Relaxed structures: Im-3m Mo(110) on I41/amd ZrSiO4(100)

12 cells of Mo(110) on 2 of ZrSiO4(100), with [001] along [001]; the film is strained by −1.1% and −4.9% in the plane and +2.0% along its normal. The learned potential PET-MAD placed the film on the substrate, for up to three pairs of terminations. DFT then relaxed up to 6 Å on each side of the interface, with the rest of the substrate held and the rest of the film rigid, and the same atoms of each slab alone.

The interface (Mo72O96Si24Zr24), relaxed in r2SCAN+rVV10:
216
Lattice="5.9897 0 0 0 13.211 0 0 0 46.08" pbc="T T F"
O 4.749 3.301 7.074
O 5.731 6.604 7.072
O 4.749 9.906 7.074
O 5.731 13.209 7.072
O 3.387 1.187 8.118
O 1.107 2.111 8.117
Si 5.958 3.301 8.132
O 1.106 4.492 8.116
O 3.385 5.413 8.115
Si 4.524 6.603 8.132
O 3.387 7.793 8.118
O 1.107 8.716 8.117
Si 5.958 9.906 8.132
O 1.106 11.097 8.116
O 3.385 12.019 8.115
Si 4.524 13.208 8.132
Zr 3.065 3.301 8.293
Zr 1.425 6.603 8.292
Zr 3.065 9.906 8.293
Zr 1.425 13.209 8.292
O 4.981 3.302 9.48
O 5.503 6.604 9.479
O 4.981 9.907 9.48
O 5.503 13.209 9.479
O 1.899 -0.001 10.33
O 2.592 3.302 10.33
O 1.899 6.604 10.33
O 2.592 9.908 10.33
Si 2.987 -0.001 11.546
Zr 5.971 0 11.543
Si 1.505 3.302 11.547
Zr 4.512 3.303 11.543
Si 2.987 6.604 11.546
Zr 5.971 6.605 11.543
Si 1.505 9.907 11.547
Zr 4.512 9.908 11.543
O 4.055 1.22 11.55
O 0.436 2.082 11.551
O 0.436 4.522 11.551
O 4.056 5.385 11.551
O 4.055 7.825 11.55
O 0.436 8.687 11.551
O 0.436 11.127 11.551
O 4.056 11.99 11.551
O 1.922 0 12.765
O 2.571 3.303 12.765
O 1.922 6.606 12.765
O 2.571 9.908 12.765
O 5.565 0 13.631
O 4.917 3.303 13.631
O 5.565 6.606 13.631
O 4.917 9.908 13.631
Zr 1.497 0 14.85
Si 4.492 0 14.85
O 3.419 1.218 14.85
O 1.073 2.085 14.85
Si 0 3.303 14.85
Zr 2.995 3.303 14.85
O 1.073 4.521 14.85
O 3.419 5.387 14.85
Zr 1.497 6.606 14.85
Si 4.492 6.606 14.85
O 3.419 7.824 14.85
O 1.073 8.69 14.85
Si 0 9.908 14.85
Zr 2.995 9.908 14.85
O 1.073 11.126 14.85
O 3.419 11.993 14.85
O 5.565 0 16.068
O 4.917 3.303 16.068
O 5.565 6.606 16.068
O 4.917 9.908 16.068
O 1.922 0 16.934
O 2.571 3.303 16.934
O 1.922 6.606 16.934
O 2.571 9.908 16.934
Zr 0 0 18.152
Si 2.995 0 18.152
O 4.068 1.218 18.152
O 0.424 2.085 18.152
Si 1.497 3.303 18.152
Zr 4.492 3.303 18.152
O 0.424 4.521 18.152
O 4.068 5.387 18.152
Zr 0 6.606 18.152
Si 2.995 6.606 18.152
O 4.068 7.824 18.152
O 0.424 8.69 18.152
Si 1.497 9.908 18.152
Zr 4.492 9.908 18.152
O 0.424 11.126 18.152
O 4.068 11.993 18.152
O 1.922 0 19.37
O 2.571 3.303 19.37
O 1.922 6.606 19.37
O 2.571 9.908 19.37
O 5.565 0 20.237
O 4.917 3.303 20.237
O 5.565 6.606 20.237
O 4.917 9.908 20.237
O 3.417 1.215 21.446
O 1.07 2.086 21.438
Zr 3.006 3.305 21.432
O 1.069 4.527 21.444
Zr 1.493 0.006 21.452
Si 4.491 0 21.455
Si 0.001 3.305 21.454
O 3.422 5.393 21.459
Zr 1.499 6.606 21.46
Si 4.497 6.61 21.461
O 3.42 7.825 21.457
O 1.08 8.692 21.456
Si 0.002 9.907 21.457
Zr 2.999 9.907 21.463
O 1.073 11.127 21.466
O 3.42 11.992 21.463
O 5.561 0.017 22.675
O 4.918 3.302 22.674
O 5.565 6.616 22.684
O 4.925 9.892 22.678
O 1.91 0.032 23.545
O 2.561 3.301 23.471
O 1.926 6.609 23.559
O 2.585 9.903 23.567
O 0.406 2.087 24.705
Si 1.468 3.306 24.663
O 0.42 4.534 24.693
O 0.425 11.139 24.736
O 4.067 12.005 24.684
Si 2.987 0.001 24.75
Zr 5.976 0.007 24.766
O 4.052 1.217 24.815
Zr 4.467 3.308 24.765
O 4.072 5.39 24.797
Zr 0.012 6.616 24.783
Si 3.001 6.604 24.772
O 4.058 7.837 24.751
O 0.472 8.702 24.813
Si 1.522 9.942 24.787
Zr 4.506 9.928 24.781
O 2.587 3.301 25.832
O 1.899 6.55 25.993
O 2.619 10.079 26.018
O 1.884 13.158 25.972
Mo 1.029 5.307 27.85
Mo 2.427 11.886 27.775
Mo 1.076 0.882 27.863
Mo 2.548 3.087 27.856
Mo 2.424 7.448 27.944
Mo 3.881 9.694 27.856
Mo 4.09 0.884 27.971
Mo 5.562 3.092 27.988
Mo 4.08 5.276 27.978
Mo 5.406 7.519 27.971
Mo 5.421 11.861 27.953
Mo 0.93 9.67 28.07
Mo 2.497 0.878 30.106
Mo 5.489 0.872 30.136
Mo 2.496 5.275 30.119
Mo 5.491 5.282 30.132
Mo 1.01 11.908 30.115
Mo 3.993 11.863 30.108
Mo 1.011 3.081 30.159
Mo 4.007 3.078 30.173
Mo 1.001 7.467 30.157
Mo 3.998 7.51 30.159
Mo 2.497 9.688 30.17
Mo 5.493 9.687 30.192
Mo 1.012 0.874 32.431
Mo 4.004 0.874 32.421
Mo 2.501 3.076 32.417
Mo 5.495 3.079 32.423
Mo 1.009 5.284 32.434
Mo 4.002 5.284 32.426
Mo 2.494 7.48 32.428
Mo 5.488 7.48 32.437
Mo 0.992 9.69 32.43
Mo 3.984 9.69 32.443
Mo 2.493 11.892 32.414
Mo 5.488 11.895 32.427
Mo 2.499 0.879 34.693
Mo 5.494 0.879 34.693
Mo 1.002 3.081 34.693
Mo 3.997 3.081 34.693
Mo 2.499 5.283 34.693
Mo 5.494 5.283 34.693
Mo 1.002 7.485 34.693
Mo 3.997 7.485 34.693
Mo 2.499 9.686 34.693
Mo 5.494 9.686 34.693
Mo 1.002 11.888 34.693
Mo 3.997 11.888 34.693
Mo 1.004 0.879 36.959
Mo 3.999 0.879 36.959
Mo 2.501 3.081 36.959
Mo 5.496 3.081 36.959
Mo 1.004 5.283 36.959
Mo 3.999 5.283 36.959
Mo 2.501 7.485 36.959
Mo 5.496 7.485 36.959
Mo 1.004 9.687 36.959
Mo 3.999 9.687 36.959
Mo 2.501 11.888 36.959
Mo 5.496 11.888 36.959
Mo 2.502 0.878 39.159
Mo 5.497 0.878 39.159
Mo 1.004 3.08 39.159
Mo 3.999 3.08 39.159
Mo 2.502 5.282 39.159
Mo 5.497 5.282 39.159
Mo 1.004 7.484 39.159
Mo 3.999 7.484 39.159
Mo 2.502 9.686 39.159
Mo 5.497 9.686 39.159
Mo 1.004 11.887 39.159
Mo 3.999 11.887 39.159

The strained slab of Im-3m Mo(110) alone (Mo72), relaxed in r2SCAN+rVV10:
72
Lattice="5.9897 0 0 0 13.211 0 0 0 25.6" pbc="T T F"
Mo 0.998 0.913 7.188
Mo 3.993 0.913 7.188
Mo 2.496 3.115 7.188
Mo 5.491 3.115 7.188
Mo 0.998 5.316 7.188
Mo 3.993 5.316 7.188
Mo 2.496 7.518 7.188
Mo 5.491 7.518 7.188
Mo 0.998 9.72 7.188
Mo 3.993 9.72 7.188
Mo 2.496 11.922 7.188
Mo 5.491 11.922 7.188
Mo 2.495 0.913 9.373
Mo 5.49 0.913 9.373
Mo 0.998 3.115 9.373
Mo 3.993 3.115 9.373
Mo 2.495 5.317 9.373
Mo 5.49 5.317 9.373
Mo 0.998 7.518 9.373
Mo 3.993 7.518 9.373
Mo 2.495 9.72 9.373
Mo 5.49 9.72 9.373
Mo 0.998 11.922 9.373
Mo 3.993 11.922 9.373
Mo 0.998 0.913 11.659
Mo 3.993 0.913 11.659
Mo 2.495 3.115 11.659
Mo 5.49 3.115 11.659
Mo 0.998 5.317 11.659
Mo 3.993 5.317 11.659
Mo 2.495 7.519 11.659
Mo 5.49 7.519 11.659
Mo 0.998 9.721 11.659
Mo 3.993 9.721 11.659
Mo 2.495 11.922 11.659
Mo 5.49 11.922 11.659
Mo 2.495 0.913 13.928
Mo 5.49 0.913 13.928
Mo 0.998 3.115 13.928
Mo 3.992 3.115 13.928
Mo 2.495 5.317 13.928
Mo 5.49 5.317 13.928
Mo 0.998 7.519 13.928
Mo 3.992 7.519 13.928
Mo 2.495 9.721 13.928
Mo 5.49 9.721 13.928
Mo 0.998 11.922 13.928
Mo 3.992 11.922 13.928
Mo 1 0.913 16.194
Mo 3.995 0.913 16.194
Mo 2.497 3.115 16.194
Mo 5.492 3.115 16.194
Mo 1 5.317 16.194
Mo 3.995 5.317 16.194
Mo 2.497 7.519 16.194
Mo 5.492 7.519 16.194
Mo 1 9.721 16.194
Mo 3.995 9.721 16.194
Mo 2.497 11.922 16.194
Mo 5.492 11.922 16.194
Mo 2.498 0.913 18.393
Mo 5.492 0.913 18.393
Mo 1 3.114 18.393
Mo 3.995 3.114 18.393
Mo 2.498 5.316 18.393
Mo 5.492 5.316 18.393
Mo 1 7.518 18.393
Mo 3.995 7.518 18.393
Mo 2.498 9.72 18.393
Mo 5.492 9.72 18.393
Mo 1 11.922 18.393
Mo 3.995 11.922 18.393
